Relaxed point defects in Zr6C5 (C2/m)

Each is one defect in a periodic cell, named by the atoms that it adds and removes. Nearby atoms may have rearranged, and its site needn't be the most stable one. Unless it was free, the lattice is the bulk crystal's, which may come from another functional.

Ca in place of one Zr atom (C25CaZr29), relaxed in r2SCAN:
55
Lattice="-7.7243 0 5.4513 -6.7404 -5.0006 -5.4518 -13.4807 -20.0025 -10.9036" pbc="T T T"
Ca -19.232 -23.378 -14.943
C -21.265 -23.346 -13.57
C -18.235 -21.592 -13.566
Zr -23.071 -23.252 -12.245
Zr -20.174 -21.734 -12.243
Zr -17.416 -19.979 -12.185
C -24.969 -23.333 -10.958
C -22.148 -21.671 -10.898
C -19.267 -19.99 -10.897
C -16.357 -18.301 -10.892
Zr -24.126 -21.74 -9.566
Zr -21.105 -19.998 -9.608
Zr -18.349 -18.243 -9.56
Zr -15.429 -16.743 -9.56
Zr -12.426 -15.026 -9.602
C -20.23 -18.334 -8.167
C -17.344 -16.657 -8.181
C -11.555 -13.327 -8.176
Zr -22.107 -18.244 -6.774
Zr -19.224 -16.754 -6.773
Zr -13.434 -13.25 -6.79
Zr -10.552 -11.719 -6.799
Zr -16.467 -14.995 -6.747
C -21.233 -16.613 -5.523
C -18.312 -15.009 -5.447
C -15.416 -13.312 -5.45
C -12.52 -11.683 -5.445
C -9.635 -9.994 -5.447
Zr -11.467 -9.994 -4.152
Zr -8.575 -5.005 -4.157
Zr -17.399 -13.257 -4.109
Zr -14.506 -11.74 -4.111
Zr -8.721 -8.26 -4.11
Zr -5.836 -6.765 -4.13
C -16.389 -11.672 -2.729
C -10.596 -8.333 -2.724
C -7.7 -6.653 -2.729
Zr -15.522 -9.996 -1.302
Zr -12.484 -8.268 -1.345
Zr -9.593 -6.749 -1.341
Zr -12.625 -5.011 -1.304
Zr -6.855 -4.99 -1.29
Zr -3.801 -3.224 -1.329
C -14.464 -8.323 -0.003
C -11.574 -6.684 0.001
C -8.669 -5.008 0.009
C -5.784 -3.308 -0.007
C -2.889 -1.675 0.014
Zr -10.505 -4.999 1.276
Zr -7.755 -3.254 1.341
Zr -4.867 -1.731 1.35
C -9.663 -3.332 2.711
C -6.749 -1.665 2.721
Zr -8.635 -1.751 4.102
C -7.763 -0.078 5.39

Ca in place of one C atom (C24CaZr30), relaxed in r2SCAN:
55
Lattice="-7.7243 0 5.4513 -6.7404 -5.0006 -5.4518 -13.4807 -20.0025 -10.9036" pbc="T T T"
Zr -19.312 -23.119 -14.839
C -21.211 -23.312 -13.613
C -18.326 -21.654 -13.61
Zr -23.019 -23.209 -12.209
Zr -20.209 -21.708 -12.191
Zr -17.422 -20 -12.182
C -25.103 -23.387 -10.936
C -19.273 -20 -10.894
C -16.398 -18.302 -10.887
C -13.505 -16.682 -10.89
C -22.17 -21.663 -10.85
Zr -24.155 -21.745 -9.568
Zr -21.086 -20 -9.551
Zr -18.357 -18.213 -9.613
Zr -12.451 -14.999 -9.607
Zr -15.497 -20 -9.484
Zr -15.484 -16.731 -9.55
C -17.358 -16.655 -8.157
C -11.586 -13.346 -8.159
C -20.219 -18.408 -8.092
Zr -22.269 -18.121 -6.868
Zr -19.251 -16.785 -6.77
Zr -10.596 -11.718 -6.771
Zr -16.497 -14.999 -6.723
Zr -13.468 -13.292 -6.74
C -18.332 -14.999 -5.436
C -15.429 -13.336 -5.398
C -12.554 -11.666 -5.448
C -9.666 -9.999 -5.437
C -6.765 -8.316 -5.438
Zr -17.414 -13.255 -4.116
Zr -14.509 -11.729 -4.107
Zr -11.505 -9.999 -4.128
Zr -8.743 -8.267 -4.098
Zr -5.831 -6.88 -3.936
C -16.421 -11.653 -2.715
C -10.618 -8.343 -2.706
C -7.731 -6.687 -2.71
Zr -11.795 -4.998 -1.854
Zr -15.548 -9.999 -1.271
Zr -12.511 -8.213 -1.318
Zr -9.538 -6.789 -1.306
Zr -6.859 -4.998 -1.295
Zr -3.856 -3.279 -1.319
Ca -13.744 -4.998 -0.504
C -11.622 -6.612 -0.032
C -8.669 -4.998 0.036
C -5.814 -3.331 0.004
C -2.917 -1.695 0.016
Zr -10.548 -4.998 1.276
Zr -7.768 -3.268 1.345
Zr -4.877 -1.785 1.29
C -9.681 -3.344 2.737
C -6.739 -1.589 2.811
Zr -8.788 -1.876 4.035

W in place of one Zr atom (C25WZr29), relaxed in r2SCAN:
55
Lattice="-7.7243 0 5.4513 -6.7404 -5.0006 -5.4518 -13.4807 -20.0025 -10.9036" pbc="T T T"
C -20.189 -24.929 -16.301
C -21.111 -23.322 -13.693
C -18.355 -21.746 -13.694
Zr -23.058 -23.259 -12.255
Zr -20.173 -21.758 -12.265
Zr -26.107 -24.983 -12.167
Zr -17.436 -20.027 -12.219
C -25.111 -23.311 -10.866
C -22.163 -21.696 -10.905
C -19.27 -20.012 -10.911
C -16.372 -18.33 -10.906
C -13.457 -16.737 -10.845
Zr -24.167 -21.768 -9.566
Zr -21.105 -20.006 -9.607
Zr -15.3 -19.99 -9.609
Zr -18.352 -18.274 -9.566
W -12.649 -18.142 -9.603
Zr -15.473 -16.742 -9.564
Zr -12.428 -14.987 -9.608
C -20.232 -18.335 -8.166
C -17.342 -16.677 -8.175
C -11.558 -13.34 -8.182
Zr -22.117 -18.27 -6.799
Zr -19.217 -16.745 -6.798
Zr -13.439 -13.264 -6.789
Zr -10.537 -11.767 -6.785
Zr -16.471 -15.001 -6.748
C -18.314 -15.005 -5.45
C -15.42 -13.319 -5.454
C -12.527 -11.69 -5.453
C -9.631 -10.004 -5.453
C -6.735 -8.302 -5.444
Zr -11.473 -10.009 -4.157
Zr -17.395 -13.26 -4.111
Zr -14.503 -11.743 -4.11
Zr -8.718 -8.256 -4.11
Zr -5.815 -6.728 -4.095
C -16.384 -11.67 -2.724
C -10.602 -8.329 -2.724
C -7.707 -6.656 -2.729
Zr -15.51 -10.008 -1.287
Zr -12.487 -8.252 -1.338
Zr -9.591 -6.738 -1.341
Zr -6.82 -5.01 -1.301
Zr -3.805 -3.287 -1.344
C -11.572 -6.671 0.004
C -8.676 -4.995 -0.004
C -5.786 -3.313 -0.01
C -2.896 -1.695 -0.01
Zr -10.525 -5.001 1.31
Zr -7.767 -3.258 1.341
Zr -4.872 -1.747 1.335
C -9.652 -3.327 2.727
C -6.757 -1.669 2.729
Zr -8.634 -1.731 4.122

W in place of one C atom (C24WZr30), relaxed in r2SCAN:
55
Lattice="-7.7243 0 5.4513 -6.7404 -5.0006 -5.4518 -13.4807 -20.0025 -10.9036" pbc="T T T"
Zr -19.233 -23.221 -15.125
C -18.303 -21.66 -13.659
W -21.19 -23.978 -13.63
Zr -17.502 -20.004 -12.29
Zr -20.188 -21.768 -12.213
Zr -23.148 -23.221 -12.135
C -16.405 -18.31 -11.006
C -25.052 -23.282 -10.904
C -19.286 -20.005 -10.923
C -22.163 -21.646 -10.85
Zr -15.511 -20.112 -9.989
Zr -21.109 -19.989 -9.62
Zr -15.452 -16.768 -9.595
Zr -12.453 -14.962 -9.619
Zr -24.14 -21.697 -9.544
Zr -18.322 -18.299 -9.542
C -20.217 -18.337 -8.176
C -11.594 -13.292 -8.198
C -17.337 -16.659 -8.149
Zr -22.116 -18.241 -6.858
Zr -19.371 -19.992 -6.763
Zr -19.224 -16.697 -6.813
Zr -13.442 -13.245 -6.781
Zr -10.543 -11.743 -6.792
Zr -16.447 -14.962 -6.737
C -21.219 -20.016 -5.592
C -21.201 -16.646 -5.507
C -18.312 -14.961 -5.452
C -15.416 -13.294 -5.454
C -12.467 -11.773 -5.355
C -9.614 -10.003 -5.432
C -6.743 -8.294 -5.45
Zr -17.416 -13.226 -4.125
Zr -14.517 -11.762 -4.064
Zr -11.398 -10.003 -4.066
Zr -8.717 -8.245 -4.122
Zr -5.865 -6.658 -4.105
C -16.409 -11.66 -2.724
C -10.566 -8.292 -2.706
C -7.71 -6.425 -2.726
Zr -3.838 -3.297 -1.362
Zr -15.515 -9.987 -1.284
Zr -12.467 -8.225 -1.328
Zr -9.554 -6.658 -1.347
Zr -6.649 -5.11 -0.915
C -2.952 -1.771 -0.097
C -11.572 -6.643 0
C -8.664 -5.014 0.139
C -5.754 -3.308 0.102
Zr -10.513 -4.99 1.311
Zr -4.876 -1.742 1.34
Zr -7.768 -3.24 1.405
C -9.667 -3.335 2.723
C -6.735 -1.659 2.723
Zr -8.626 -1.76 4.063
